Relaxed structures: P63/mmc Er(0001) on P63/mmc Ho(0001)

1 cell of Er(0001) on 1 of Ho(0001), with [1-210] along [11-20]; the film is strained by +0.7% and +0.7% in the plane and −0.6% along its normal. The learned potential PET-MAD placed the film on the substrate, for up to three pairs of terminations. DFT then relaxed up to 6 Å on each side of the interface, with the rest of the substrate held and the rest of the film rigid, and the same atoms of each slab alone.

The interface (Er5Ho5), relaxed in r2SCAN+rVV10:
10
Lattice="3.5947 0 0 -1.7974 3.1131 0 0 0 40.32" pbc="T T F"
Ho 1.798 1.025 7.323
Ho 0.001 2.072 10.08
Ho 1.797 1.038 12.953
Ho -0.004 2.075 15.76
Ho 1.79 1.037 18.551
Er -0.01 2.074 21.32
Er 1.784 1.037 24.066
Er -0.012 2.074 26.818
Er 1.788 1.036 29.688
Er -0.001 2.068 32.444

The strained slab of P63/mmc Er(0001) alone (Er5), relaxed in r2SCAN+rVV10:
5
Lattice="3.5947 0 0 -1.7974 3.1131 0 0 0 25.6" pbc="T T F"
Er -0.043 2.086 7.363
Er 1.772 1.039 10.055
Er -0.017 2.074 12.814
Er 1.783 1.036 15.684
Er -0.006 2.068 18.44
